Relaxed crystal structures

TiAl2 (Cmmm), relaxed in PBE:
{"group": "Cmmm", "cell": {"a": 3.934, "b": 12.149, "c": 4.008}, "sites": [["Ti", "4i", 0, 0.344, 0], ["Al", "2a", 0, 0, 0], ["Al", "2c", 0.5, 0, 0.5], ["Al", "4j", 0, 0.1729, 0.5]]}

Ti2NiAl3 (P63/mmc), relaxed in PBE:
{"group": "P6_3/mmc", "cell": {"a": 5.147, "c": 7.847}, "sites": [["Ti", "4f", "1/3", "2/3", 0.0681], ["Ni", "2a", 0, 0, 0], ["Al", "6h", 0.8321, 0.6642, 0.25]]}

Ti3NbAl2 (P-3m1), relaxed in PBE:
{"group": "P-3m1", "cell": {"a": 4.594, "c": 5.485}, "sites": [["Nb", "1a", 0, 0, 0], ["Ti", "1b", 0, 0, 0.5], ["Ti", "2d", "1/3", "2/3", 0.2274], ["Al", "2d", "1/3", "2/3", 0.7333]]}

Ti3Mo2Al3 (Pn-3m), relaxed in PBE:
{"group": "Pn-3m", "origin": 1, "cell": {"a": 6.329}, "sites": [["Ti", "2a", 0, 0, 0], ["Mo", "4b", 0.25, 0.25, 0.25], ["Ti", "4c", 0.75, 0.75, 0.75], ["Al", "6d", 0, 0.5, 0.5]]}

Ti4MoAl3 (Im-3m), relaxed in PBE:
{"group": "Im-3m", "cell": {"a": 6.366}, "sites": [["Mo", "2a", 0, 0, 0], ["Al", "6b", 0, 0.5, 0.5], ["Ti", "8c", 0.25, 0.25, 0.25]]}

Ti3MoAl2 (P-3m1), relaxed in PBE:
{"group": "P-3m1", "cell": {"a": 4.491, "c": 5.53}, "sites": [["Mo", "1a", 0, 0, 0], ["Ti", "1b", 0, 0, 0.5], ["Ti", "2d", "1/3", "2/3", 0.1771], ["Al", "2d", "1/3", "2/3", 0.6949]]}

Ti4Mo2Al3 (P-31m), relaxed in PBE:
{"group": "P-31m", "cell": {"a": 7.776, "c": 5.49}, "sites": [["Mo", "1a", 0, 0, 0], ["Mo", "1b", 0, 0, 0.5], ["Mo", "2c", "1/3", "2/3", 0], ["Ti", "2d", "1/3", "2/3", 0.5], ["Ti", "6k", 0.3369, 0, 0.1878], ["Al", "6k", 0.3277, 0, 0.7017]]}

Ti4MoAl3 (R-3m), relaxed in PBE:
{"group": "R-3m", "cell": {"a": 4.503, "c": 22.007}, "sites": [["Mo", "3a", 0, 0, 0], ["Al", "3b", 0, 0, 0.5], ["Ti", "6c", 0, 0, 0.1247], ["Al", "6c", 0, 0, 0.2547], ["Ti", "6c", 0, 0, 0.3761]]}

TiCuAl (Cmcm), relaxed in PBE:
{"group": "Cmcm", "cell": {"a": 5.124, "b": 8.581, "c": 8.029}, "sites": [["Ti", "8f", 0, 0.3312, 0.0653], ["Cu", "4a", 0, 0, 0], ["Cu", "4c", 0, 0.8258, 0.25], ["Al", "8g", 0.254, 0.081, 0.25]]}

TiCuAl (Cmcm), no spin, relaxed in PBE:
{"group": "Cmcm", "cell": {"a": 5.123, "b": 8.559, "c": 8.013}, "sites": [["Ti", "8f", 0, 0.3319, 0.0657], ["Cu", "4a", 0, 0, 0], ["Cu", "4c", 0, 0.8262, 0.25], ["Al", "8g", 0.2543, 0.0816, 0.25]]}

Ti7Mo2Al5 (R-3m), relaxed in PBE:
{"group": "R-3m", "cell": {"a": 4.497, "c": 38.598}, "sites": [["Ti", "3a", 0, 0, 0], ["Mo", "6c", 0, 0, 0.0718], ["Ti", "6c", 0, 0, 0.1429], ["Al", "6c", 0, 0, 0.2173], ["Ti", "6c", 0, 0, 0.2868], ["Al", "6c", 0, 0, 0.3609], ["Ti", "6c", 0, 0, 0.4295], ["Al", "3b", 0, 0, 0.5]]}

Ti3MoAl2 (P-3m1), relaxed in PBE:
{"group": "P-3m1", "cell": {"a": 4.515, "c": 10.934}, "sites": [["Al", "1a", 0, 0, 0], ["Al", "1b", 0, 0, 0.5], ["Ti", "2c", 0, 0, 0.2487], ["Ti", "2d", "1/3", "2/3", 0.0795], ["Al", "2d", "1/3", "2/3", 0.3254], ["Ti", "2d", "1/3", "2/3", 0.5863], ["Mo", "2d", "1/3", "2/3", 0.8296]]}

Ti2CrAl5 (I4/mmm), relaxed in PBE:
{"group": "I4/mmm", "cell": {"a": 5.549, "c": 7.994}, "sites": [["Cr", "2a", 0, 0, 0], ["Al", "2b", 0, 0, 0.5], ["Ti", "4c", 0, 0.5, 0], ["Al", "8f", 0.25, 0.25, 0.25]]}

Ti2Ni4Al3 (R-3m), relaxed in PBE:
{"group": "R-3m", "cell": {"a": 4.152, "c": 24.848}, "sites": [["Ti", "6c", 0, 0, 0.0976], ["Ni", "6c", 0, 0, 0.2039], ["Al", "6c", 0, 0, 0.3047], ["Ni", "6c", 0, 0, 0.4021], ["Al", "3b", 0, 0, 0.5]]}

Ti10Mo3Al7 (R-3m), relaxed in PBE:
{"group": "R-3m", "cell": {"a": 4.51, "c": 54.813}, "sites": [["Al", "3a", 0, 0, 0], ["Ti", "6c", 0, 0, 0.0496], ["Al", "6c", 0, 0, 0.0996], ["Ti", "6c", 0, 0, 0.1494], ["Al", "6c", 0, 0, 0.1981], ["Ti", "6c", 0, 0, 0.2504], ["Mo", "6c", 0, 0, 0.2993], ["Ti", "6c", 0, 0, 0.3493], ["Al", "6c", 0, 0, 0.3983], ["Ti", "6c", 0, 0, 0.4504], ["Mo", "3b", 0, 0, 0.5]]}

Ti3Ni7Al5 (R3m), relaxed in PBE:
{"group": "R3m", "cell": {"a": 8.264, "c": 10.108}, "sites": [["Al", "3a", 0, 0, 0.005], ["Al", "3a", 0, 0, 0.4962], ["Ni", "3a", 0, 0, 0.757], ["Al", "9b", 0.166, 0.332, 0.3387], ["Ti", "9b", 0.8389, 0.6778, 0.1741], ["Ni", "9b", 0.8326, 0.6652, 0.423], ["Ni", "9b", 0.1645, 0.329, 0.5873]]}

Ti3Ni7Al5 (R3m), relaxed in PBE:
{"group": "R3m", "cell": {"a": 4.152, "c": 40.156}, "sites": [["Ti", "3a", 0, 0, 0.0604], ["Ni", "3a", 0, 0, 0.1237], ["Al", "3a", 0, 0, 0.1883], ["Ni", "3a", 0, 0, 0.254], ["Al", "3a", 0, 0, 0.3151], ["Ni", "3a", 0, 0, 0.3758], ["Al", "3a", 0, 0, 0.4372], ["Ni", "3a", 0, 0, 0.5002], ["Ti", "3a", 0, 0, 0.5633], ["Ni", "3a", 0, 0, 0.6247], ["Al", "3a", 0, 0, 0.6849], ["Ni", "3a", 0, 0, 0.7467], ["Ti", "3a", 0, 0, 0.8122], ["Ni", "3a", 0, 0, 0.8758], ["Al", "3a", 0, 0, 0.9399]]}
